Relaxed point defects in KSc3S5 (Pnma)

Each is one defect in a periodic cell, named by the atoms that it adds and removes. Nearby atoms may have rearranged, and its site needn't be the most stable one. Unless it was free, the lattice is the bulk crystal's, which may come from another functional.

One S vacancy (K12S59Sc36, charge +2), relaxed in r2SCAN+rVV10:
107
Lattice="11.2041 0 0 0 11.2455 0 0 0 19.6013" pbc="T T T"
Sc 1.775 6.577 0.317
Sc 1.775 10.286 0.316
Sc 1.772 2.809 0.392
S 8.189 2.81 0.771
S 8.285 6.54 0.868
S 8.285 10.323 0.867
S 0.185 8.431 1.529
S 0.19 0.959 1.595
S 0.189 4.658 1.596
S 3.284 6.628 2.353
S 3.284 10.237 2.352
K 5.96 0.945 2.522
K 5.96 4.673 2.522
K 5.975 8.432 2.496
S 3.058 2.808 2.563
Sc 9.748 2.809 2.642
Sc 9.908 6.554 2.905
Sc 9.908 10.311 2.905
Sc 2.06 0.695 3.568
Sc 2.062 4.922 3.566
Sc 1.91 8.432 3.663
S 8.763 8.433 3.99
S 8.926 1.029 4.07
S 8.927 4.59 4.07
S 0.517 6.554 4.621
S 0.516 10.309 4.622
S 6.102 2.809 5.178
S 6.101 6.524 5.165
S 6.101 10.34 5.165
S 3.004 0.983 5.834
S 3.007 4.639 5.832
S 3.147 8.434 5.808
Sc 7.517 0.944 6.183
Sc 7.518 4.675 6.182
Sc 7.493 8.432 6.155
Sc 4.3 2.811 6.891
Sc 4.287 6.532 6.878
Sc 4.287 10.335 6.878
K 0.299 8.432 7.336
S 8.849 2.81 7.407
S 8.811 6.567 7.389
S 8.811 10.298 7.389
K 0.279 0.865 7.545
K 0.281 4.753 7.539
S 5.755 8.433 8.244
S 5.763 0.944 8.253
S 5.764 4.678 8.253
S 2.679 2.81 8.949
S 2.68 6.561 8.938
S 2.679 10.306 8.938
Sc 7.395 2.81 9.43
Sc 7.384 6.564 9.422
Sc 7.383 10.302 9.421
Sc 3.806 0.933 10.174
Sc 3.806 4.688 10.173
Sc 3.807 8.434 10.167
S 8.529 0.932 10.62
S 8.529 4.689 10.619
S 8.52 8.434 10.623
S 5.424 2.81 11.3
S 5.422 6.56 11.299
S 5.424 10.307 11.299
S 2.374 0.938 12.182
S 2.375 4.684 12.182
S 2.375 8.433 12.179
K 10.913 2.811 12.306
K 10.91 6.561 12.293
K 10.911 10.307 12.294
Sc 6.897 0.937 12.685
Sc 6.897 4.683 12.685
Sc 6.892 8.432 12.686
Sc 3.681 2.811 13.435
Sc 3.679 6.559 13.434
Sc 3.679 10.308 13.433
S 8.077 2.81 13.759
S 8.075 6.559 13.757
S 8.075 10.306 13.756
S 5.101 0.937 14.388
S 5.101 4.685 14.388
S 5.097 8.434 14.39
S 10.716 0.933 15.008
S 10.716 4.687 15.008
S 10.709 8.433 14.996
S 2.488 2.809 15.648
S 2.483 6.549 15.646
S 2.484 10.316 15.645
Sc 9.294 2.81 15.924
Sc 9.28 6.564 15.925
Sc 9.28 10.302 15.924
Sc 1.31 0.943 16.704
Sc 1.31 4.674 16.703
Sc 1.31 8.433 16.671
K 5.319 2.81 17.064
K 5.324 6.56 17.064
K 5.323 10.307 17.064
S 7.978 0.934 17.196
S 7.978 4.686 17.196
S 7.993 8.434 17.221
S 11.027 2.809 18.126
S 11.029 6.552 18.116
S 11.026 10.313 18.117
S 2.923 0.946 18.806
S 2.923 4.672 18.805
S 2.929 8.431 18.752
Sc 9.403 0.906 19.167
Sc 9.405 4.713 19.167
Sc 9.4 8.431 19.239

One Sc vacancy (K12S60Sc35, charge -3), relaxed in r2SCAN+rVV10:
107
Lattice="11.2041 0 0 0 11.2455 0 0 0 19.6013" pbc="T T T"
Sc 1.847 6.454 0.317
Sc 1.848 10.411 0.315
S 8.274 2.812 0.849
S 8.26 6.557 0.846
S 8.262 10.307 0.845
S 0.128 0.876 1.535
S 0.127 4.744 1.535
S 0.169 8.432 1.512
S 3.259 6.571 2.373
S 3.26 10.294 2.373
K 5.898 0.939 2.465
S 3.349 2.809 2.542
K 5.897 4.68 2.463
K 5.916 8.433 2.482
Sc 9.987 2.81 2.834
Sc 9.957 6.537 2.88
Sc 9.958 10.33 2.881
Sc 1.978 1.011 3.518
Sc 1.979 4.608 3.518
Sc 1.908 8.433 3.586
S 8.753 0.96 3.98
S 8.752 4.659 3.978
S 8.752 8.434 3.981
S 0.519 2.81 4.581
S 0.543 6.55 4.589
S 0.543 10.316 4.59
S 6.102 2.809 5.209
S 6.095 6.554 5.19
S 6.095 10.311 5.191
S 3.139 8.434 5.823
S 3.105 0.92 5.853
S 3.105 4.701 5.852
Sc 7.526 0.938 6.118
Sc 7.526 4.681 6.117
Sc 7.525 8.432 6.109
Sc 4.274 2.811 6.873
Sc 4.29 6.555 6.89
Sc 4.29 10.313 6.89
K 0.268 0.933 7.19
K 0.268 4.687 7.19
K 0.279 8.432 7.187
S 8.826 2.81 7.411
S 8.818 6.561 7.408
S 8.819 10.303 7.406
S 5.779 0.937 8.29
S 5.781 4.683 8.289
S 5.782 8.432 8.288
S 2.672 2.809 8.97
S 2.672 6.562 8.971
S 2.672 10.304 8.971
Sc 7.39 2.809 9.418
Sc 7.389 6.556 9.42
Sc 7.389 10.31 9.418
Sc 3.817 0.935 10.168
Sc 3.817 4.685 10.167
Sc 3.82 8.434 10.17
S 8.531 0.936 10.635
S 8.532 4.683 10.634
S 8.531 8.434 10.632
S 5.427 2.81 11.313
S 5.427 6.558 11.313
S 5.429 10.307 11.313
S 2.392 0.941 12.187
S 2.393 4.68 12.186
S 2.388 8.433 12.182
K 10.943 2.811 12.42
K 10.939 6.554 12.409
K 10.94 10.312 12.409
Sc 6.906 0.942 12.707
Sc 6.906 4.676 12.706
Sc 6.904 8.431 12.701
Sc 3.692 2.81 13.477
Sc 3.682 6.556 13.467
Sc 3.682 10.309 13.466
S 8.081 2.81 13.762
S 8.071 6.556 13.765
S 8.071 10.307 13.763
S 5.111 0.936 14.416
S 5.111 4.685 14.415
S 5.108 8.433 14.405
S 10.692 0.929 15.041
S 10.691 4.691 15.041
S 10.651 8.433 15.021
S 2.385 6.555 15.547
S 2.385 10.31 15.546
S 2.427 2.809 15.587
Sc 9.284 2.809 16.031
Sc 9.266 6.537 16.003
Sc 9.266 10.329 16.002
Sc 1.291 8.433 16.704
Sc 1.328 0.965 16.823
Sc 1.327 4.653 16.821
K 5.219 6.569 17.132
K 5.217 10.296 17.132
S 7.943 0.928 17.239
K 5.181 2.811 17.244
S 7.943 4.692 17.237
S 7.957 8.434 17.233
S 10.952 2.811 18.044
S 11.011 6.564 18.083
S 11.008 10.302 18.084
S 3.009 0.851 18.667
S 3.008 4.772 18.664
S 2.889 8.432 18.722
Sc 9.455 0.955 19.254
Sc 9.454 4.667 19.252
Sc 9.405 8.431 19.266

One interstitial S atom (K12S61Sc36, charge -2), relaxed in r2SCAN+rVV10:
109
Lattice="11.2041 0 0 0 11.2455 0 0 0 19.6013" pbc="T T T"
S 5.464 10.277 0.059
Sc 3.198 10.305 0.321
Sc 1.715 2.818 0.413
Sc 1.712 6.553 0.413
S 8.259 2.796 0.822
S 8.257 6.576 0.821
S 8.472 10.312 0.847
S 0.11 4.685 1.542
S 0.147 1.01 1.583
S 0.144 8.362 1.582
K 5.928 0.934 2.443
S 3.17 2.816 2.438
S 3.168 6.554 2.438
K 5.833 4.685 2.459
K 5.924 8.425 2.464
S 3.25 10.308 2.783
Sc 9.87 2.789 2.893
Sc 9.868 6.584 2.892
Sc 9.965 10.309 2.869
Sc 1.829 0.951 3.671
Sc 1.845 4.685 3.671
Sc 1.829 8.421 3.671
S 8.649 4.686 3.941
S 8.699 0.911 3.981
S 8.7 8.461 3.984
S 0.421 2.839 4.661
S 0.421 6.532 4.659
S 0.441 10.309 4.678
S 6.024 2.804 5.188
S 6.024 6.566 5.192
S 6.025 10.308 5.213
S 3.037 0.955 5.911
S 3.067 4.686 5.872
S 3.036 8.419 5.911
Sc 7.457 0.932 6.119
Sc 7.457 4.685 6.106
Sc 7.458 8.439 6.122
Sc 4.253 2.813 6.918
Sc 4.251 6.562 6.917
Sc 4.234 10.31 6.912
K 0.209 0.943 7.303
K 0.233 4.685 7.306
K 0.208 8.428 7.301
S 8.764 2.815 7.381
S 8.764 6.555 7.382
S 8.773 10.309 7.389
S 5.736 0.941 8.295
S 5.742 4.686 8.287
S 5.734 8.431 8.295
S 2.63 2.815 8.993
S 2.631 6.557 8.994
S 2.628 10.309 8.999
Sc 7.362 2.814 9.409
Sc 7.361 6.559 9.41
Sc 7.359 10.307 9.403
Sc 3.785 0.941 10.184
Sc 3.795 4.686 10.177
Sc 3.784 8.433 10.184
S 8.518 0.934 10.609
S 8.514 4.687 10.614
S 8.519 8.437 10.611
S 5.41 2.817 11.306
S 5.409 6.555 11.307
S 5.411 10.31 11.307
S 2.355 0.943 12.199
S 2.359 4.686 12.189
S 2.355 8.431 12.199
K 10.906 2.82 12.32
K 10.907 6.552 12.321
K 10.892 10.309 12.322
Sc 6.903 0.934 12.679
Sc 6.885 4.684 12.69
Sc 6.903 8.436 12.679
Sc 3.657 10.31 13.441
Sc 3.664 2.831 13.456
Sc 3.664 6.542 13.457
S 8.071 2.812 13.741
S 8.071 6.558 13.739
S 8.048 10.309 13.778
S 5.089 0.962 14.35
S 5.104 4.687 14.407
S 5.089 8.412 14.351
S 10.712 0.953 14.944
S 10.71 8.42 14.942
S 10.704 4.686 14.986
S 2.45 2.818 15.604
S 2.45 6.553 15.604
S 2.497 10.308 15.639
Sc 9.291 2.806 15.954
Sc 9.29 6.567 15.953
Sc 9.349 10.31 15.989
Sc 1.264 0.924 16.708
Sc 1.298 4.685 16.717
Sc 1.26 8.446 16.705
K 5.543 10.312 16.717
S 8.043 0.947 17.196
K 5.294 2.739 17.194
S 7.95 4.687 17.168
K 5.295 6.645 17.204
S 8.044 8.427 17.194
S 11.034 10.309 18.014
S 11.003 2.844 18.063
S 11.001 6.528 18.063
S 2.883 1.163 18.645
S 2.869 8.208 18.641
S 2.874 4.686 18.788
Sc 9.507 0.926 19.233
Sc 9.357 4.686 19.22
Sc 9.503 8.448 19.234

One interstitial S atom (K12S61Sc36, charge -1, atomic moments summing to 0.7 μB), relaxed in r2SCAN+rVV10:
109
Lattice="11.2041 0 0 0 11.2455 0 0 0 19.6013" pbc="T T T"
Sc 1.756 2.818 0.351
Sc 1.755 6.553 0.351
Sc 2.316 10.308 0.37
S 4.776 10.302 0.571
S 8.305 2.799 0.839
S 8.303 6.571 0.84
S 8.372 10.309 0.859
S 0.242 0.932 1.515
S 0.164 4.685 1.52
S 0.24 8.439 1.514
S 3.208 2.805 2.384
S 3.206 6.566 2.384
K 6.008 1.025 2.526
K 5.881 4.685 2.49
K 6.007 8.343 2.531
S 3.279 10.308 2.718
Sc 9.921 2.802 2.884
Sc 9.921 6.569 2.883
Sc 9.98 10.309 2.871
Sc 1.921 4.685 3.633
Sc 1.889 0.976 3.671
Sc 1.888 8.396 3.672
S 8.725 4.686 3.941
S 8.785 0.923 3.987
S 8.786 8.449 3.987
S 0.484 2.84 4.629
S 0.484 6.53 4.629
S 0.504 10.309 4.631
S 6.1 2.818 5.198
S 6.1 6.553 5.199
S 6.098 10.308 5.198
S 3.135 4.687 5.826
S 3.104 0.952 5.873
S 3.103 8.421 5.874
Sc 7.517 0.935 6.133
Sc 7.53 4.685 6.133
Sc 7.517 8.435 6.132
Sc 4.304 2.817 6.903
Sc 4.304 6.558 6.904
Sc 4.296 10.309 6.893
K 0.269 0.938 7.293
K 0.304 4.685 7.311
K 0.268 8.433 7.293
S 8.818 2.811 7.401
S 8.817 6.56 7.402
S 8.814 10.307 7.404
S 5.774 0.937 8.279
S 5.78 4.686 8.278
S 5.776 8.436 8.279
S 2.675 2.816 8.96
S 2.673 6.556 8.959
S 2.674 10.309 8.958
Sc 7.386 2.809 9.418
Sc 7.386 6.562 9.419
Sc 7.383 10.31 9.42
Sc 3.805 0.937 10.168
Sc 3.81 4.687 10.17
Sc 3.805 8.434 10.167
S 8.515 0.937 10.641
S 8.513 4.685 10.637
S 8.513 8.436 10.639
S 5.417 2.812 11.306
S 5.417 6.561 11.307
S 5.416 10.308 11.311
S 2.368 0.938 12.178
S 2.366 4.686 12.173
S 2.369 8.436 12.178
K 10.896 2.816 12.324
K 10.896 6.557 12.323
K 10.892 10.308 12.315
Sc 6.88 0.936 12.7
Sc 6.873 4.685 12.695
Sc 6.88 8.434 12.7
Sc 3.668 2.815 13.436
Sc 3.668 6.557 13.435
Sc 3.668 10.31 13.445
S 8.04 2.816 13.767
S 8.04 6.555 13.767
S 8.039 10.308 13.773
S 5.08 0.943 14.398
S 5.081 4.686 14.402
S 5.079 8.431 14.397
S 10.64 0.947 14.951
S 10.658 4.686 14.991
S 10.639 8.426 14.951
S 2.406 2.82 15.565
S 2.406 6.55 15.564
S 2.418 10.308 15.588
Sc 9.249 2.81 15.962
Sc 9.25 6.562 15.962
Sc 9.27 10.309 15.97
Sc 1.226 0.936 16.656
Sc 1.269 4.686 16.687
Sc 1.225 8.434 16.654
K 5.261 2.798 17.099
K 5.261 6.577 17.099
K 5.295 10.308 17.08
S 7.978 0.935 17.225
S 7.936 4.686 17.212
S 7.978 8.438 17.223
S 11.038 10.308 18.047
S 10.988 2.831 18.062
S 10.987 6.542 18.061
S 2.85 1.096 18.59
S 2.846 8.274 18.588
S 2.896 4.686 18.733
Sc 9.459 0.918 19.226
Sc 9.395 4.686 19.218
Sc 9.457 8.453 19.226

One interstitial K atom (K13S60Sc36, charge +1), relaxed in r2SCAN+rVV10:
109
Lattice="11.2041 0 0 0 11.2455 0 0 0 19.6013" pbc="T T T"
Sc 1.797 2.777 0.336
Sc 1.847 6.531 0.336
Sc 1.846 10.272 0.332
S 8.335 6.516 1.003
S 8.336 10.28 1.003
S 8.377 2.779 1.051
S 0.273 0.904 1.532
S 0.273 4.649 1.535
S 0.273 8.4 1.528
S 3.395 2.776 2.268
S 3.37 6.525 2.287
S 3.367 10.274 2.285
K 6.06 8.402 2.641
K 6.016 0.827 2.875
K 6.03 4.73 2.883
Sc 10.08 2.777 3.029
Sc 10.057 6.531 2.982
Sc 10.054 10.271 2.983
Sc 2.09 0.89 3.591
Sc 2.095 4.662 3.592
Sc 2.092 8.401 3.591
S 8.969 0.898 4.145
S 8.976 4.657 4.15
S 8.957 8.4 4.123
S 0.751 2.777 4.614
S 0.724 6.524 4.599
S 0.721 10.275 4.601
S 6.358 2.777 5.306
S 6.352 6.542 5.31
S 6.353 10.255 5.308
S 3.391 0.901 5.709
S 3.389 4.654 5.714
S 3.366 8.4 5.728
Sc 7.723 0.895 6.319
Sc 7.723 4.656 6.321
Sc 7.731 8.399 6.311
Sc 4.46 2.778 6.888
Sc 4.456 6.532 6.892
Sc 4.458 10.27 6.89
K 0.471 0.903 7.248
K 0.467 4.655 7.247
K 0.466 8.402 7.248
S 8.985 2.774 7.602
S 8.988 6.525 7.607
S 8.988 10.273 7.606
S 5.866 0.899 8.332
S 5.868 4.65 8.334
S 5.872 8.399 8.334
S 2.74 2.775 8.843
S 2.735 6.525 8.847
S 2.734 10.274 8.843
Sc 7.425 2.773 9.533
Sc 7.424 6.525 9.54
Sc 7.426 10.27 9.538
Sc 3.792 0.898 10.116
Sc 3.792 4.653 10.116
Sc 3.8 8.401 10.109
S 8.491 0.902 10.807
S 8.49 4.647 10.805
S 8.484 8.398 10.815
S 5.353 2.774 11.32
S 5.353 6.531 11.32
S 5.354 10.266 11.319
S 2.22 0.9 12.042
S 2.221 4.654 12.044
S 2.22 8.398 12.035
K 10.74 2.78 12.415
K 10.743 6.527 12.413
K 10.745 10.274 12.414
Sc 6.777 0.894 12.756
Sc 6.775 4.651 12.758
Sc 6.767 8.396 12.778
Sc 3.479 2.776 13.309
Sc 3.481 6.547 13.331
Sc 3.48 10.251 13.327
S 7.852 6.518 13.947
S 7.853 10.275 13.946
S 7.823 2.773 13.974
S 4.852 0.861 14.292
S 4.853 4.688 14.295
S 4.868 8.4 14.357
S 10.514 0.903 15.071
S 10.51 4.648 15.069
S 10.51 8.398 15.068
S 2.299 2.776 15.526
S 2.272 6.527 15.53
S 2.273 10.271 15.529
Sc 9.17 2.774 16.081
Sc 9.142 6.529 16.077
Sc 9.144 10.267 16.076
K 5.385 2.768 16.428
Sc 1.196 0.902 16.674
Sc 1.192 4.648 16.669
Sc 1.184 8.399 16.685
K 5.178 6.554 16.956
K 5.173 10.249 16.966
S 7.85 0.92 17.41
S 7.846 4.63 17.413
S 7.883 8.401 17.38
S 10.977 2.779 18.135
S 10.979 6.518 18.134
S 10.979 10.28 18.135
S 2.93 0.924 18.664
S 2.921 4.635 18.658
S 2.903 8.4 18.66
Sc 9.426 0.886 19.342
Sc 9.429 4.667 19.342
Sc 9.408 8.399 19.339
K 5.545 2.843 19.47

One interstitial Sc atom (K12S60Sc37, charge +3), loosely relaxed in r2SCAN+rVV10:
109
Lattice="11.2041 0 0 0 11.2455 0 0 0 19.6013" pbc="T T T"
Sc 1.811 2.849 0.353
Sc 1.81 6.521 0.352
Sc 1.896 10.309 0.364
K 5.531 1.302 0.864
S 8.341 2.81 0.927
S 8.34 6.559 0.926
K 5.529 8.07 0.869
S 8.23 10.308 0.974
S 0.268 0.931 1.54
S 0.269 8.439 1.54
S 0.184 4.685 1.559
S 3.469 10.307 2.349
S 3.263 2.845 2.37
S 3.263 6.525 2.37
K 5.944 4.684 2.724
Sc 9.98 2.839 2.937
Sc 9.98 6.534 2.936
Sc 10.318 10.309 2.887
Sc 7.269 10.309 3.323
Sc 2.112 0.96 3.666
Sc 1.946 4.686 3.674
Sc 2.111 8.41 3.666
S 8.776 0.831 4
S 8.776 8.541 4.001
S 8.837 4.686 4.051
S 0.57 2.755 4.616
S 0.569 6.616 4.616
S 0.683 10.308 4.655
S 6.181 2.783 5.234
S 6.181 6.588 5.232
S 6.052 10.308 5.319
S 3.205 4.687 5.802
S 3.186 0.93 5.883
S 3.188 8.443 5.883
Sc 7.549 4.686 6.227
Sc 7.556 1.003 6.319
Sc 7.555 8.368 6.319
Sc 4.36 2.828 6.93
Sc 4.362 6.545 6.93
Sc 4.226 10.31 7.071
K 0.366 4.685 7.33
K 0.341 0.945 7.4
K 0.343 8.426 7.398
S 8.84 10.308 7.449
S 8.867 2.819 7.48
S 8.868 6.552 7.479
S 5.795 0.932 8.314
S 5.811 4.685 8.308
S 5.795 8.441 8.315
S 2.698 2.81 8.936
S 2.698 6.563 8.933
S 2.631 10.307 9.014
Sc 7.393 2.815 9.51
Sc 7.394 6.556 9.508
Sc 7.399 10.31 9.492
Sc 3.786 0.957 10.21
Sc 3.794 4.688 10.169
Sc 3.787 8.413 10.212
S 8.513 0.934 10.713
S 8.516 4.686 10.71
S 8.51 8.438 10.712
S 5.397 2.813 11.324
S 5.4 6.559 11.324
S 5.399 10.309 11.325
S 2.305 4.686 12.139
S 2.296 0.941 12.162
S 2.296 8.432 12.163
K 10.833 2.813 12.338
K 10.833 6.559 12.34
K 10.827 10.308 12.35
Sc 6.845 0.935 12.736
Sc 6.851 4.684 12.735
Sc 6.845 8.436 12.737
Sc 3.584 2.818 13.4
Sc 3.585 6.555 13.399
Sc 3.595 10.309 13.401
S 7.978 2.809 13.862
S 7.977 6.561 13.861
S 7.967 10.308 13.877
S 4.994 0.945 14.365
S 4.997 4.686 14.359
S 4.994 8.428 14.365
S 10.631 4.685 15.047
S 10.619 8.437 15.05
S 10.619 0.934 15.05
S 2.398 2.808 15.611
S 2.399 6.562 15.61
S 2.397 10.308 15.609
Sc 9.228 2.817 16.001
Sc 9.228 6.553 16
Sc 9.231 10.308 16.013
Sc 1.255 0.933 16.684
Sc 1.272 4.685 16.688
Sc 1.256 8.436 16.684
K 5.307 10.308 16.842
K 5.308 2.842 16.868
K 5.308 6.528 16.869
S 7.924 0.932 17.343
S 7.942 4.686 17.292
S 7.924 8.439 17.343
S 11.023 2.809 18.129
S 11.021 6.563 18.13
S 11.013 10.308 18.161
S 2.943 0.96 18.73
S 2.949 4.684 18.727
S 2.944 8.41 18.731
Sc 9.46 0.985 19.239
Sc 9.421 4.684 19.246
Sc 9.46 8.386 19.24

One interstitial Sc atom (K12S60Sc37, charge +2, atomic moments summing to 0.7 μB), loosely relaxed in r2SCAN+rVV10:
109
Lattice="11.2041 0 0 0 11.2455 0 0 0 19.6013" pbc="T T T"
Sc 1.804 2.815 0.354
Sc 1.804 6.556 0.354
Sc 1.863 10.307 0.381
K 5.533 1.267 0.895
S 8.325 2.803 0.922
S 8.324 6.569 0.923
K 5.532 8.106 0.897
S 8.257 10.308 0.976
S 0.281 0.938 1.522
S 0.221 4.686 1.544
S 0.281 8.431 1.523
S 3.45 10.308 2.349
S 3.273 2.845 2.365
S 3.275 6.525 2.364
K 5.966 4.684 2.714
Sc 10.287 10.308 2.844
Sc 9.999 2.831 2.915
Sc 10 6.541 2.914
Sc 7.33 10.31 3.345
Sc 2.104 0.95 3.664
Sc 1.969 4.686 3.671
Sc 2.105 8.42 3.663
S 8.814 0.866 4.026
S 8.813 8.505 4.025
S 8.856 4.686 4.06
S 0.586 2.768 4.61
S 0.586 6.603 4.611
S 0.681 10.307 4.645
S 6.183 2.787 5.245
S 6.184 6.584 5.244
S 6.06 10.308 5.331
S 3.215 4.686 5.816
S 3.19 0.934 5.889
S 3.191 8.439 5.889
Sc 7.569 4.686 6.214
Sc 7.569 0.996 6.299
Sc 7.569 8.375 6.298
Sc 4.364 2.825 6.933
Sc 4.365 6.548 6.933
Sc 4.242 10.309 7.062
K 0.359 4.685 7.292
K 0.342 0.939 7.363
K 0.344 8.431 7.364
S 8.872 2.817 7.492
S 8.873 6.554 7.492
S 8.841 10.308 7.472
S 5.81 0.931 8.321
S 5.81 4.686 8.317
S 5.809 8.44 8.32
S 2.69 2.815 8.938
S 2.691 6.556 8.938
S 2.632 10.309 9.014
Sc 7.397 2.82 9.505
Sc 7.397 6.554 9.503
Sc 7.403 10.307 9.502
Sc 3.791 0.959 10.193
Sc 3.796 4.685 10.169
Sc 3.792 8.413 10.193
S 8.511 0.941 10.719
S 8.515 4.687 10.721
S 8.513 8.43 10.72
S 5.396 2.811 11.328
S 5.396 6.56 11.328
S 5.388 10.309 11.329
S 2.297 0.939 12.148
S 2.303 4.686 12.141
S 2.299 8.432 12.148
K 10.831 2.812 12.359
K 10.833 6.561 12.362
K 10.824 10.308 12.368
Sc 6.841 0.932 12.736
Sc 6.844 4.685 12.736
Sc 6.842 8.438 12.735
Sc 3.582 2.815 13.398
Sc 3.583 6.557 13.399
Sc 3.589 10.309 13.4
S 7.968 2.81 13.859
S 7.969 6.561 13.858
S 7.96 10.308 13.878
S 4.99 0.942 14.368
S 4.991 4.685 14.364
S 4.991 8.43 14.368
S 10.621 4.685 15.047
S 10.601 0.933 15.058
S 10.602 8.438 15.059
S 2.377 2.808 15.587
S 2.378 6.562 15.588
S 2.374 10.308 15.588
Sc 9.215 2.823 16.008
Sc 9.216 6.547 16.008
Sc 9.21 10.308 16.031
Sc 1.252 0.935 16.692
Sc 1.267 4.684 16.696
Sc 1.253 8.435 16.692
K 5.272 2.845 16.886
K 5.275 6.524 16.885
K 5.282 10.308 16.851
S 7.913 0.944 17.349
S 7.933 4.686 17.312
S 7.914 8.427 17.349
S 11.007 2.811 18.12
S 11.008 6.561 18.118
S 11.009 10.308 18.141
S 2.95 0.942 18.697
S 2.932 4.686 18.725
S 2.951 8.427 18.697
Sc 9.467 0.978 19.256
Sc 9.422 4.686 19.276
Sc 9.467 8.392 19.255

S in place of one K atom (K11S61Sc36, charge +1), loosely relaxed in r2SCAN+rVV10:
108
Lattice="11.2041 0 0 0 11.2455 0 0 0 19.6013" pbc="T T T"
Sc 1.801 2.817 0.382
Sc 1.797 6.575 0.378
Sc 1.781 10.329 0.377
S 8.331 2.838 0.754
S 8.254 6.574 0.775
S 8.264 10.343 0.779
S 0.124 0.954 1.505
S 0.152 4.72 1.499
S 0.114 8.453 1.514
K 5.846 4.668 2.265
S 3.165 2.824 2.441
S 3.155 6.602 2.446
K 5.81 8.713 2.421
S 3.101 10.328 2.451
Sc 9.929 2.93 2.778
Sc 9.856 10.247 2.766
Sc 9.842 6.589 2.859
S 6.656 1.649 3.446
Sc 1.845 0.962 3.632
Sc 1.859 4.698 3.643
Sc 1.814 8.465 3.67
S 8.637 4.692 3.883
S 8.633 8.46 3.905
S 8.596 1.049 3.985
S 0.384 2.82 4.601
S 0.404 6.562 4.612
S 0.301 10.388 4.597
S 6.059 2.781 5.085
S 6.057 6.533 5.166
S 6.045 10.261 5.269
S 3.056 0.885 5.85
S 3.12 4.61 5.824
S 3.054 8.398 5.847
Sc 7.572 4.761 6.12
Sc 7.47 8.399 6.131
Sc 7.429 0.809 6.306
Sc 4.271 6.518 6.891
Sc 4.232 10.246 6.94
Sc 4.148 2.719 6.984
S 8.757 2.773 7.333
K 0.288 4.676 7.318
K 0.271 8.431 7.33
K 0.264 0.93 7.373
S 8.82 6.55 7.372
S 8.8 10.269 7.397
S 5.768 4.602 8.182
S 5.728 0.906 8.287
S 5.755 8.384 8.283
S 2.635 2.766 9.004
S 2.668 6.514 8.966
S 2.645 10.274 9.006
Sc 7.386 2.792 9.41
Sc 7.377 6.532 9.42
Sc 7.376 10.261 9.45
Sc 3.8 0.885 10.232
Sc 3.819 4.662 10.196
Sc 3.806 8.389 10.187
S 8.536 0.908 10.585
S 8.54 4.657 10.581
S 8.541 8.394 10.596
S 5.44 2.784 11.297
S 5.446 6.517 11.287
S 5.444 10.273 11.305
S 2.412 0.913 12.242
S 2.423 4.659 12.211
S 2.423 8.403 12.222
K 10.965 2.798 12.284
K 10.97 6.545 12.285
K 10.969 10.29 12.282
Sc 6.938 0.916 12.682
Sc 6.935 4.658 12.678
Sc 6.938 8.406 12.692
Sc 3.737 2.79 13.484
Sc 3.731 6.533 13.478
Sc 3.733 10.277 13.484
S 8.14 2.791 13.707
S 8.137 6.531 13.711
S 8.138 10.285 13.707
S 5.166 0.914 14.406
S 5.167 4.664 14.407
S 5.165 8.406 14.408
S 10.766 0.934 14.963
S 10.768 4.685 14.969
S 10.765 8.432 14.969
S 2.536 2.809 15.662
S 2.529 6.559 15.656
S 2.536 10.305 15.663
Sc 9.338 2.809 15.91
Sc 9.337 6.56 15.908
Sc 9.337 10.311 15.909
Sc 1.327 0.936 16.702
Sc 1.334 4.682 16.702
Sc 1.329 8.436 16.704
S 8.021 0.938 17.136
S 8.011 4.689 17.134
K 5.351 6.556 17.116
S 8.006 8.438 17.135
K 5.353 2.792 17.155
K 5.349 10.316 17.162
S 11.065 2.826 18.057
S 11.052 6.579 18.072
S 11.043 10.308 18.066
S 2.917 0.945 18.781
S 2.944 4.702 18.794
S 2.931 8.446 18.794
Sc 9.426 0.956 19.163
Sc 9.423 4.718 19.151
Sc 9.389 8.443 19.169
